Relaxed crystal structures

Ag2VO2(PO4) (C2/m), relaxed in r2SCAN:
{"group": "C2/m", "cell": {"a": 12.331, "b": 6.25, "c": 6.332, "beta": 90.46}, "sites": [["Ag", "8j", 0.1183, 0.2442, 0.1168], ["V", "4i", 0.3838, 0, 0.4111], ["P", "4i", 0.1523, 0, 0.6488], ["O", "4i", 0.0944, 0, 0.8612], ["O", "4i", 0.2768, 0, 0.6781], ["O", "4i", 0.2979, 0, 0.2153], ["O", "4i", 0.4934, 0, 0.7062], ["O", "8j", 0.1186, 0.1983, 0.5188]]}

Ag2VO4 (C2/m), relaxed in r2SCAN:
{"group": "C2/m", "cell": {"a": 9.834, "b": 5.61, "c": 6.9, "beta": 91.04}, "sites": [["Ag", "2a", 0, 0, 0], ["Ag", "2c", 0, 0, 0.5], ["Ag", "4i", 0.3045, 0, 0.1833], ["V", "4i", 0.6304, 0, 0.302], ["O", "8j", 0.5249, 0.2565, 0.2831], ["O", "4i", 0.7426, 0, 0.1186], ["O", "4i", 0.7168, 0, 0.5094]]}

Ag2VO4 (P-1), relaxed in r2SCAN:
{"group": "P-1", "cell": {"a": 5.526, "b": 5.98, "c": 6.877, "alpha": 103.03, "beta": 94.67, "gamma": 117.17}, "sites": [["Ag", "1a", 0, 0, 0], ["Ag", "1b", 0, 0, 0.5], ["Ag", "2i", 0.2846, 0.5852, 0.1196], ["V", "2i", 0.3884, 0.7563, 0.66], ["O", "2i", 0.2425, 0.0369, 0.289], ["O", "2i", 0.2553, 0.977, 0.714], ["O", "2i", 0.2667, 0.5687, 0.4198], ["O", "2i", 0.3105, 0.5618, 0.815]]}

Ag2VO4 (P-1), relaxed in r2SCAN:
{"group": "P-1", "cell": {"a": 5.928, "b": 4.624, "c": 9.703, "alpha": 93.94, "beta": 111.2, "gamma": 62.04}, "sites": [["Ag", "1a", 0, 0, 0], ["Ag", "1b", 0, 0, 0.5], ["Ag", "2i", 0.5238, 0.6769, 0.3947], ["V", "2i", 0.0048, 0.5515, 0.2458], ["O", "2i", 0.1991, 0.6918, 0.1947], ["O", "2i", 0.8419, 0.4071, 0.0996], ["O", "2i", 0.7688, 0.8639, 0.3022], ["O", "2i", 0.2249, 0.2493, 0.3939]]}
